Relaxed structures: I4/mmm Ba2ZnN2(110) on I-42d CuAlTe2(110)

4 cells of Ba2ZnN2(110) on 3 of CuAlTe2(110), with [1-10] along [001]; the film is strained by +2.0% and −1.2% in the plane and +0.2% along its normal. The learned potential PET-MAD placed the film on the substrate, for up to three pairs of terminations. DFT then relaxed up to 6 Å on each side of the interface, with the rest of the substrate held and the rest of the film rigid, and the same atoms of each slab alone.

The interface (27 Al, 64 Ba, 27 Cu, 64 N, 54 Te and 32 Zn atoms), relaxed in r2SCAN+rVV10:
268
Lattice="-9.7455 6.9338 0 -2.5272 -13.8676 0 0 0 53.76" pbc="T T F"
Te -2.619 -11.302 6.609
Te -5.025 -4.368 6.609
Te -7.431 2.566 6.609
Te -7.523 -7.78 6.951
Te -9.929 -0.847 6.951
Te -2.59 -0.847 6.951
Cu -2.932 -13.56 7.65
Cu -5.338 -6.626 7.65
Al -10.4 -3.286 7.742
Al -3.061 -3.286 7.742
Cu -7.744 0.307 7.65
Al -5.467 3.648 7.742
Cu -3.369 -10.471 8.903
Cu -5.775 -3.537 8.903
Cu -8.181 3.397 8.903
Te -6.026 -11.186 9.14
Te -3.714 -7.868 9.124
Al -8.622 -6.86 9.115
Al -1.283 -6.86 9.115
Te -8.432 -4.252 9.14
Te -1.093 -4.252 9.14
Te -6.12 -0.934 9.124
Al -3.689 0.074 9.115
Te -8.527 5.999 9.124
Te -2.47 -11.269 11.202
Cu -7.375 -10.396 11.185
Al -4.944 -6.968 11.245
Te -4.876 -4.335 11.202
Cu -9.781 -3.462 11.185
Cu -2.441 -3.462 11.185
Al -7.35 -0.034 11.245
Al -0.011 -0.034 11.245
Te -7.282 2.599 11.202
Te -7.423 -7.818 11.274
Te -9.829 -0.884 11.274
Te -2.49 -0.884 11.274
Te -8.61 -4.364 13.324
Te -1.27 -4.364 13.324
Te -3.677 2.569 13.324
Al -3.73 -10.401 13.362
Te -11.033 -7.77 13.4
Te -3.693 -7.77 13.4
Cu -8.603 -6.934 13.362
Cu -1.264 -6.934 13.362
Al -6.136 -3.467 13.362
Te -6.099 -0.836 13.4
Cu -3.67 0 13.362
Al -8.542 3.467 13.362
Te -2.534 -11.298 15.527
Te -7.363 -7.77 15.451
Cu -4.933 -6.934 15.489
Te -4.94 -4.364 15.527
Al -9.806 -3.467 15.489
Al -2.467 -3.467 15.489
Te -9.769 -0.836 15.451
Te -2.43 -0.836 15.451
Cu -7.339 0 15.489
Cu 0 0 15.489
Te -7.346 2.569 15.527
Al -4.873 3.467 15.489
Cu -3.73 -10.401 17.617
Te -3.737 -7.831 17.579
Al -8.603 -6.934 17.617
Al -1.264 -6.934 17.617
Cu -6.136 -3.467 17.617
Te -6.143 -0.898 17.579
Al -3.67 0 17.617
Cu -8.542 3.467 17.617
Te -8.549 6.036 17.579
Te -6.16 -11.237 17.655
Te -8.566 -4.303 17.655
Te -1.226 -4.303 17.655
Te -2.403 -11.237 19.614
Te -7.286 2.62 19.65
Te -7.353 -7.843 19.74
Al -12.259 -6.928 19.741
Te -4.884 -4.317 19.652
Te -2.439 -0.957 19.719
Te -9.772 -0.936 19.729
Al -4.871 -6.942 19.799
Cu -9.724 -3.506 19.819
Cu -2.455 -3.517 19.776
Al -7.306 -0.02 19.802
Cu -4.835 3.437 19.937
Al -3.602 -10.319 21.737
Cu -1.296 -6.967 21.71
Al -6.2 -3.477 21.748
Cu -3.717 -0.273 21.804
Te -3.415 2.32 21.783
Al -8.678 3.384 21.756
Te -10.969 -7.844 21.859
Cu -8.525 -7.014 21.873
Te -1.361 -4.428 21.908
Te -3.711 -7.728 22.036
Te -8.623 -4.412 21.958
Te -6.181 -0.868 22.062
Al -7.746 -9.95 22.644
Cu -0.333 0.164 23.44
Te -7.162 2.498 23.653
Te -2.412 -11.24 23.851
Te -7.23 -7.838 23.907
Te -5.004 -4.329 23.882
Te -2.492 -0.969 23.923
Te -9.898 -0.753 23.863
Al -2.469 -3.579 24.238
Al -9.634 -3.319 24.235
Cu -7.357 -0.295 24.518
Cu -4.795 -6.919 24.581
N -2.159 -4.043 25.991
N -9.187 -3.568 26.005
Zn -3.299 -5.492 26.277
Zn -8.223 -1.977 26.27
Ba -2.302 -8.814 26.531
N -4.387 -6.956 26.547
Ba -4.722 -1.816 26.522
N -7.16 -0.474 26.513
Ba -9.478 1.535 26.517
Ba -7.117 -5.408 26.55
Ba -5.745 1.749 26.718
Ba -5.967 -9.07 26.784
Zn -9.738 -8.711 26.846
Ba -10.903 -5.518 26.792
Ba -0.823 -1.813 26.787
Zn -2.335 1.65 26.887
N -8.298 3.716 27.018
N -3.871 -10.714 27.078
N -8.862 -7.144 27.072
N -3.547 0.326 27.09
N -1.937 -8.66 29.472
Ba -4.604 -6.987 29.523
N -6.927 -5.126 29.48
Zn -5.87 -3.656 29.469
N -4.802 -2.196 29.481
Ba -7.162 -0.292 29.507
Zn -10.738 -0.183 29.461
N -9.78 1.352 29.463
N -6.154 -9.051 29.634
Ba -2.304 -3.754 29.649
Ba -9.463 -3.539 29.649
N -0.847 -1.635 29.625
N -5.75 1.851 29.645
Zn -4.666 3.316 29.646
Ba -8.202 3.422 29.649
Zn -9.534 6.784 29.649
Ba -3.565 -10.697 29.677
Ba -8.454 -7.247 29.659
N -11.036 -5.576 29.661
Ba -3.348 -0.028 29.66
Zn -4.728 -12.297 32.543
N -3.738 -10.769 32.541
Ba -6.003 -8.96 32.542
Zn -9.6 -8.83 32.543
Ba -2.184 -8.705 32.544
N -8.611 -7.303 32.541
N -4.464 -6.885 32.542
Ba -10.876 -5.493 32.542
Zn -3.464 -5.363 32.543
Ba -7.057 -5.238 32.544
N -2.474 -3.836 32.541
N -9.337 -3.418 32.542
Ba -4.74 -2.026 32.542
Zn -8.337 -1.896 32.543
Ba -0.921 -1.771 32.544
N -7.347 -0.369 32.541
N -3.2 0.049 32.542
Ba -9.613 1.441 32.542
Ba -5.793 1.696 32.544
N -8.073 3.516 32.542
Ba -3.567 -10.693 35.48
Zn -7.164 -10.563 35.481
N -6.174 -9.036 35.479
N -2.027 -8.618 35.479
Ba -8.44 -7.226 35.48
Zn -12.037 -7.097 35.481
Ba -4.621 -6.972 35.482
N -11.047 -5.569 35.479
N -6.9 -5.151 35.479
Ba -2.303 -3.76 35.48
Zn -5.9 -3.63 35.481
Ba -9.494 -3.505 35.482
N -4.91 -2.102 35.479
N -0.764 -1.684 35.479
Ba -7.176 -0.293 35.48
Zn -10.773 -0.163 35.481
Ba -3.357 -0.038 35.482
N -9.783 1.365 35.479
N -5.637 1.783 35.479
Ba -8.23 3.429 35.482
Zn -4.728 -12.297 38.419
N -3.738 -10.769 38.417
Ba -6.003 -8.96 38.418
Zn -9.6 -8.83 38.419
Ba -2.184 -8.705 38.419
N -8.611 -7.303 38.417
N -4.464 -6.885 38.417
Ba -10.876 -5.493 38.418
Zn -3.464 -5.363 38.419
Ba -7.057 -5.238 38.419
N -2.474 -3.836 38.417
N -9.337 -3.418 38.417
Ba -4.74 -2.026 38.418
Zn -8.337 -1.896 38.419
Ba -0.921 -1.771 38.419
N -7.347 -0.369 38.417
N -3.2 0.049 38.417
Ba -9.613 1.441 38.418
Ba -5.793 1.696 38.419
N -8.073 3.516 38.417
Ba -3.567 -10.693 41.355
Zn -7.164 -10.563 41.356
N -6.174 -9.036 41.354
N -2.027 -8.618 41.355
Ba -8.44 -7.226 41.355
Zn -12.037 -7.097 41.356
Ba -4.621 -6.972 41.357
N -11.047 -5.569 41.354
N -6.9 -5.151 41.355
Ba -2.303 -3.76 41.355
Zn -5.9 -3.63 41.356
Ba -9.494 -3.505 41.357
N -4.91 -2.102 41.354
N -0.764 -1.684 41.355
Ba -7.176 -0.293 41.355
Zn -10.773 -0.163 41.356
Ba -3.357 -0.038 41.357
N -9.783 1.365 41.354
N -5.637 1.783 41.355
Ba -8.23 3.429 41.357
Ba -6.018 -8.964 44.278
Ba -2.169 -8.697 44.279
Ba -10.891 -5.497 44.278
Ba -7.042 -5.231 44.279
Ba -4.754 -2.03 44.278
Ba -0.905 -1.764 44.279
Ba -9.627 1.437 44.278
Ba -5.778 1.703 44.279
Zn -4.73 -12.296 44.357
N -3.72 -10.785 44.364
Zn -9.603 -8.829 44.357
N -8.593 -7.319 44.364
N -4.489 -6.865 44.369
Zn -3.466 -5.362 44.357
N -2.457 -3.852 44.364
N -9.361 -3.398 44.369
Zn -8.339 -1.895 44.357
N -7.329 -0.385 44.364
N -3.225 0.069 44.369
N -8.098 3.536 44.369
N -6.188 -9.044 47.048
N -2.034 -8.613 47.049
N -11.06 -5.577 47.048
N -6.907 -5.146 47.049
N -4.924 -2.11 47.048
N -0.77 -1.679 47.049
N -9.797 1.357 47.048
N -5.643 1.788 47.049
Ba -3.524 -10.627 47.183
Ba -8.397 -7.16 47.183
Ba -4.666 -7.042 47.187
Ba -2.261 -3.693 47.183
Ba -9.538 -3.575 47.187
Zn -5.91 -3.63 47.179
Zn -10.783 -0.163 47.179
Ba -7.133 -0.227 47.183
Ba -3.402 -0.108 47.187
Zn -4.646 3.304 47.179
Ba -8.275 3.359 47.187
Zn -9.519 6.771 47.179

The strained slab of I4/mmm Ba2ZnN2(110) alone (64 Ba, 64 N and 32 Zn atoms), relaxed in r2SCAN+rVV10:
160
Lattice="-9.7455 6.9338 0 -2.5272 -13.8676 0 0 0 33.6" pbc="T T F"
Ba -5.963 -8.91 6.556
Ba -2.204 -8.777 6.554
Ba -10.834 -5.445 6.557
Zn -3.456 -5.374 6.581
Ba -7.076 -5.309 6.556
Ba -4.697 -1.979 6.558
Zn -8.33 -1.907 6.581
Ba -0.938 -1.845 6.553
Ba -9.57 1.489 6.558
Ba -5.81 1.621 6.553
Zn -2.195 1.561 6.58
Zn -7.067 5.028 6.58
N -3.689 -10.807 6.702
N -8.559 -7.341 6.702
N -4.489 -6.874 6.698
N -2.429 -3.87 6.702
N -9.362 -3.408 6.698
N -7.303 -0.404 6.702
N -3.235 0.065 6.697
N -8.107 3.533 6.698
Zn -7.152 -10.571 9.405
N -6.116 -9.08 9.393
N -2.052 -8.594 9.386
Zn -12.024 -7.104 9.405
N -10.988 -5.614 9.392
N -6.924 -5.127 9.386
Zn -5.887 -3.638 9.405
N -4.853 -2.146 9.393
N -0.79 -1.659 9.387
Zn -10.76 -0.171 9.405
N -9.726 1.321 9.392
N -5.663 1.808 9.385
Ba -3.574 -10.71 9.466
Ba -8.446 -7.243 9.467
Ba -4.583 -6.971 9.465
Ba -2.31 -3.776 9.467
Ba -9.456 -3.504 9.465
Ba -7.182 -0.309 9.467
Ba -3.319 -0.037 9.464
Ba -8.192 3.43 9.464
Zn -4.712 -12.306 12.397
N -3.722 -10.778 12.395
Ba -5.988 -8.969 12.396
Zn -9.585 -8.839 12.397
Ba -2.169 -8.714 12.398
N -8.595 -7.311 12.395
N -4.448 -6.893 12.396
Ba -10.861 -5.502 12.396
Zn -3.448 -5.372 12.397
Ba -7.042 -5.247 12.398
N -2.459 -3.845 12.395
N -9.321 -3.426 12.396
Ba -4.724 -2.035 12.396
Zn -8.321 -1.905 12.397
Ba -0.905 -1.78 12.398
N -7.331 -0.378 12.395
N -3.185 0.041 12.396
Ba -9.597 1.432 12.396
Ba -5.778 1.687 12.398
N -8.057 3.507 12.396
Ba -3.552 -10.702 15.334
Zn -7.148 -10.572 15.335
N -6.159 -9.045 15.333
N -2.012 -8.627 15.333
Ba -8.424 -7.235 15.334
Zn -12.021 -7.105 15.335
Ba -4.605 -6.98 15.336
N -11.031 -5.578 15.333
N -6.885 -5.16 15.333
Ba -2.288 -3.768 15.334
Zn -5.885 -3.639 15.335
Ba -9.478 -3.513 15.336
N -4.895 -2.111 15.333
N -0.748 -1.693 15.333
Ba -7.161 -0.301 15.334
Zn -10.758 -0.172 15.335
Ba -3.342 -0.047 15.336
N -9.768 1.356 15.333
N -5.621 1.774 15.333
Ba -8.214 3.42 15.336
Zn -4.712 -12.306 18.273
N -3.722 -10.778 18.271
Ba -5.988 -8.969 18.271
Zn -9.585 -8.839 18.273
Ba -2.169 -8.714 18.273
N -8.595 -7.311 18.271
N -4.448 -6.893 18.271
Ba -10.861 -5.502 18.271
Zn -3.448 -5.372 18.273
Ba -7.042 -5.247 18.273
N -2.459 -3.845 18.271
N -9.321 -3.426 18.271
Ba -4.724 -2.035 18.271
Zn -8.321 -1.905 18.273
Ba -0.905 -1.78 18.273
N -7.331 -0.378 18.271
N -3.185 0.041 18.271
Ba -9.597 1.432 18.271
Ba -5.778 1.687 18.273
N -8.057 3.507 18.271
Ba -3.552 -10.702 21.209
Zn -7.148 -10.572 21.21
N -6.159 -9.045 21.208
N -2.012 -8.627 21.208
Ba -8.424 -7.235 21.209
Zn -12.021 -7.105 21.21
Ba -4.605 -6.98 21.211
N -11.031 -5.578 21.208
N -6.885 -5.16 21.208
Ba -2.288 -3.768 21.209
Zn -5.885 -3.639 21.21
Ba -9.478 -3.513 21.211
N -4.895 -2.111 21.208
N -0.748 -1.693 21.208
Ba -7.161 -0.301 21.209
Zn -10.758 -0.172 21.21
Ba -3.342 -0.047 21.211
N -9.768 1.356 21.208
N -5.621 1.774 21.208
Ba -8.214 3.42 21.211
Ba -6.002 -8.972 24.132
Ba -2.153 -8.706 24.133
Ba -10.875 -5.505 24.132
Ba -7.026 -5.239 24.133
Ba -4.739 -2.039 24.132
Ba -0.89 -1.772 24.133
Ba -9.612 1.428 24.132
Ba -5.763 1.694 24.133
Zn -4.714 -12.305 24.211
N -3.705 -10.794 24.218
Zn -9.587 -8.838 24.211
N -8.577 -7.327 24.218
N -4.473 -6.874 24.223
Zn -3.45 -5.371 24.211
N -2.441 -3.86 24.218
N -9.346 -3.407 24.223
Zn -8.323 -1.904 24.211
N -7.314 -0.393 24.218
N -3.209 0.06 24.223
N -8.082 3.527 24.223
N -6.172 -9.053 26.902
N -2.018 -8.622 26.903
N -11.045 -5.586 26.902
N -6.891 -5.155 26.903
N -4.908 -2.119 26.902
N -0.755 -1.688 26.903
N -9.781 1.348 26.902
N -5.628 1.779 26.903
Ba -3.509 -10.636 27.037
Ba -8.382 -7.169 27.037
Ba -4.65 -7.051 27.04
Ba -2.245 -3.702 27.037
Ba -9.523 -3.584 27.04
Zn -5.895 -3.639 27.033
Zn -10.767 -0.172 27.033
Ba -7.118 -0.235 27.037
Ba -3.386 -0.117 27.04
Zn -4.631 3.295 27.033
Ba -8.259 3.35 27.04
Zn -9.504 6.762 27.033
